Relaxed point defects in BCSiP (P3m1)

Each is one defect in a periodic cell, named by the atoms that it adds and removes. Nearby atoms may have rearranged, and its site needn't be the most stable one. Unless it was free, the lattice is the bulk crystal's, which may come from another functional.

One interstitial H atom (B16C16HP16Si16, charge +1), loosely relaxed in r2SCAN+rVV10:
65
Lattice="7.8241 -2.7103 5.2835 7.8241 -2.7103 -5.2835 1.5648 8.131 5.2835" pbc="T T T"
C 7.834 -0.916 -3.305
Si 6.212 -1.836 -2.952
Si 9.453 -1.837 -2.92
P 14.024 -4.544 -0.778
P 6.243 -1.813 -0.701
P 9.409 -1.814 -0.691
P 12.52 -1.804 -0.725
P 4.692 0.902 -0.722
P 7.821 0.913 -0.713
P 10.949 0.905 -0.725
P 9.387 3.616 -0.724
B 12.516 -3.602 0.016
B 4.681 -0.903 0.01
B 7.826 -0.905 0.001
B 10.964 -0.897 0.014
B 3.129 1.817 0.015
B 6.254 1.813 0.006
B 9.392 1.812 0.008
B 7.831 4.516 0.013
C 12.521 -3.611 1.704
C 4.685 -0.903 1.699
C 7.827 -0.902 1.7
C 10.967 -0.897 1.701
C 14.089 -0.905 1.699
C 3.132 1.809 1.705
C 6.255 1.813 1.693
C 9.396 1.815 1.696
C 12.518 1.807 1.7
C 4.693 4.519 1.702
C 7.825 4.519 1.702
C 10.953 4.526 1.706
Si 6.242 -1.814 2.232
Si 9.41 -1.812 2.231
Si 7.825 0.925 2.23
Si 12.524 -1.804 2.279
Si 15.656 -1.758 2.311
Si 4.702 0.901 2.271
Si 10.956 0.907 2.274
Si 14.079 0.906 2.275
Si 3.13 3.616 2.279
Si 6.253 3.614 2.274
Si 9.39 3.618 2.279
Si 12.516 3.607 2.276
P 9.442 -1.829 4.5
P 7.826 0.974 4.507
P 10.955 0.907 4.562
P 14.083 0.906 4.56
P 6.247 3.616 4.559
P 9.389 3.622 4.561
P 12.52 3.615 4.563
P 4.683 6.325 4.562
B 7.812 -0.888 4.75
B 6.251 1.809 5.295
B 9.401 1.813 5.295
B 12.521 1.81 5.294
B 4.687 4.519 5.295
B 7.816 4.509 5.292
B 10.959 4.512 5.298
B 3.118 7.233 5.299
H 8.001 -1.15 6.163
C 9.394 1.813 6.983
C 7.821 4.512 6.981
C 10.958 4.513 6.984
Si 9.39 3.623 7.557
Si 12.517 3.612 7.561

One interstitial H atom (B16C16HP16Si16, atomic moments summing to 0.5 μB), loosely relaxed in r2SCAN+rVV10:
65
Lattice="7.8241 -2.7103 5.2835 7.8241 -2.7103 -5.2835 1.5648 8.131 5.2835" pbc="T T T"
C 7.826 -0.906 -3.236
Si 6.231 -1.827 -2.935
Si 9.42 -1.826 -2.936
P 14.044 -4.544 -0.794
P 6.24 -1.819 -0.696
P 9.412 -1.816 -0.693
P 12.531 -1.81 -0.723
P 4.692 0.901 -0.725
P 7.823 0.923 -0.694
P 10.953 0.903 -0.725
P 9.388 3.615 -0.725
B 12.53 -3.613 0.011
B 4.681 -0.904 0.012
B 7.827 -0.906 0.003
B 10.973 -0.901 0.013
B 3.124 1.807 0.011
B 6.25 1.812 0.013
B 9.398 1.814 0.015
B 7.829 4.52 0.01
H 15.646 -3.62 0.899
C 12.527 -3.617 1.703
C 4.682 -0.899 1.692
C 7.829 -0.904 1.692
C 10.977 -0.896 1.694
C 14.098 -0.909 1.702
C 3.125 1.804 1.703
C 6.248 1.811 1.691
C 9.404 1.814 1.695
C 12.524 1.806 1.701
C 4.695 4.515 1.7
C 7.824 4.521 1.703
C 10.951 4.525 1.702
Si 6.239 -1.82 2.245
Si 9.418 -1.817 2.246
Si 7.825 0.928 2.246
Si 12.532 -1.808 2.274
Si 15.655 -1.775 2.346
Si 4.695 0.901 2.273
Si 10.959 0.905 2.273
Si 14.089 0.903 2.273
Si 3.13 3.609 2.275
Si 6.257 3.61 2.274
Si 9.391 3.616 2.275
Si 12.516 3.613 2.274
P 9.432 -1.833 4.489
P 7.832 0.947 4.49
P 10.955 0.899 4.56
P 14.084 0.902 4.559
P 6.259 3.608 4.56
P 9.396 3.61 4.56
P 12.526 3.61 4.561
P 4.685 6.321 4.56
B 7.826 -0.906 4.678
B 6.271 1.797 5.295
B 9.393 1.799 5.295
B 12.521 1.804 5.29
B 4.696 4.514 5.293
B 7.827 4.503 5.294
B 10.963 4.507 5.297
B 3.122 7.233 5.295
C 9.39 1.802 6.988
C 7.832 4.502 6.975
C 10.961 4.506 6.975
Si 9.397 3.614 7.556
Si 12.521 3.61 7.557

One interstitial H atom (B39C39HP39Si39, charge -1), relaxed in r2SCAN+rVV10:
157
Lattice="3.1296 10.8414 -5.2835 -1.5648 8.131 10.5669 7.8241 -2.7103 10.5669" pbc="T T T"
Si 3.13 9.114 -2.977
H 3.132 10.843 -2.104
P 1.567 6.327 -0.729
P 3.129 9.022 -0.724
P 4.703 11.751 -0.724
B 1.562 4.52 -0.003
B 3.127 7.229 0.017
B 4.692 9.939 0
B 3.127 12.649 0
C -0.002 1.84 1.657
C 1.565 4.521 1.692
C 4.688 4.512 1.695
C 3.129 7.225 1.709
C 6.255 7.226 1.691
C 1.564 9.938 1.697
C 4.695 9.938 1.696
C 3.129 12.649 1.696
Si 1.492 0.861 2.307
Si -0.001 3.615 2.256
Si 3.12 3.593 2.264
Si 1.565 6.322 2.269
Si 4.692 6.318 2.269
Si 3.131 9.035 2.268
Si 6.259 9.033 2.267
Si 1.564 11.745 2.268
Si 4.695 11.745 2.269
Si 3.129 14.454 2.268
P -0.001 3.613 4.548
P 7.819 6.322 4.542
P 9.388 9.034 4.548
P 1.564 17.167 4.548
P 4.688 0.905 4.554
P 3.128 3.61 4.554
P 6.259 3.613 4.551
P 1.564 6.324 4.551
P 4.695 6.324 4.552
P 3.131 9.037 4.552
P 6.262 9.037 4.553
P 1.566 11.745 4.552
P 4.693 11.745 4.554
P 3.127 14.457 4.553
B 3.126 1.807 5.301
B 6.255 1.806 5.281
B 1.562 4.517 5.28
B 4.691 4.518 5.282
B 7.822 4.517 5.281
B -0.002 7.228 5.282
B 3.128 7.23 5.28
B 6.256 7.229 5.282
B 9.378 7.223 5.266
B 1.565 9.939 5.283
B 4.695 9.939 5.286
B 7.826 9.935 5.29
B 6.259 12.647 5.284
B 3.128 12.651 5.285
B 1.564 15.364 5.29
B 4.693 15.358 5.282
C 9.359 7.21 6.941
C 3.159 18.049 6.941
C 4.693 -0.904 6.975
C 3.134 1.809 6.993
C 6.258 1.807 6.975
C 1.565 4.516 6.975
C 4.694 4.518 6.977
C 7.821 4.513 6.976
C 0 7.227 6.976
C 3.129 7.228 6.974
C 6.254 7.228 6.976
C 1.566 9.939 6.977
C 4.7 9.937 6.981
C 7.847 9.925 6.98
C 6.265 12.642 6.979
C 3.131 12.653 6.98
C 1.566 15.384 6.979
C 4.699 15.352 6.977
Si 6.26 3.613 7.55
Si 9.403 3.63 7.548
Si 1.567 6.322 7.548
Si 7.822 6.323 7.54
Si 7.832 11.724 7.549
Si 3.118 14.47 7.55
Si 4.697 0.903 7.555
Si 3.131 3.614 7.554
Si 4.694 6.326 7.55
Si 0.001 9.035 7.555
Si 3.133 9.035 7.553
Si 6.279 9.038 7.55
Si 9.459 8.993 7.591
Si 1.566 11.748 7.553
Si 4.696 11.746 7.552
Si 6.261 14.45 7.55
P 4.694 0.899 9.838
P 7.823 0.909 9.826
P 3.129 3.614 9.837
P 6.257 3.612 9.834
P 1.568 6.321 9.826
P 4.694 6.325 9.834
P 7.824 6.323 9.833
P -0.001 9.034 9.832
P 3.126 9.035 9.837
P 6.262 9.035 9.839
P 9.378 9.039 9.842
P 1.563 11.742 9.837
P 4.693 11.743 9.836
P 7.825 11.739 9.838
P 3.124 14.456 9.839
P 6.258 14.454 9.834
P 4.693 17.166 9.832
B 7.822 -0.893 10.55
B 6.256 1.807 10.565
B 4.692 4.519 10.566
B 7.821 4.517 10.565
B 0.007 7.222 10.551
B 3.128 7.228 10.564
B 6.259 7.227 10.565
B 9.387 7.227 10.568
B 1.558 9.936 10.571
B 4.692 9.935 10.567
B 7.823 9.938 10.584
B 3.127 12.648 10.566
B 6.259 12.647 10.564
B 9.387 12.648 10.564
B 4.691 15.359 10.563
C 6.256 1.812 12.26
C 4.694 4.519 12.261
C 7.824 4.518 12.26
C 3.135 7.226 12.259
C 6.261 7.228 12.26
C 1.54 9.923 12.261
C 4.687 9.934 12.262
C 7.818 9.94 12.277
C 6.256 12.646 12.258
C 9.387 12.647 12.259
C 7.822 15.358 12.258
Si 6.258 3.614 12.834
Si 1.568 6.321 12.823
Si 4.695 6.326 12.834
Si 7.825 6.324 12.833
Si 3.107 9.036 12.831
Si 6.253 9.035 12.838
Si 4.689 11.741 12.833
Si 7.821 11.746 12.838
Si 6.254 14.453 12.83
Si 9.388 14.454 12.837
P 6.257 3.614 15.118
P 4.694 6.326 15.118
P 7.825 6.325 15.118
P 6.258 9.034 15.12
P 7.826 11.749 15.12
B 4.691 4.518 15.847
B 3.126 7.229 15.847
B 6.259 7.228 15.85
B 7.824 9.941 15.848
C 6.26 7.229 17.544
C 7.826 9.945 17.543
Si 4.694 6.325 18.121
Si 6.262 9.041 18.116
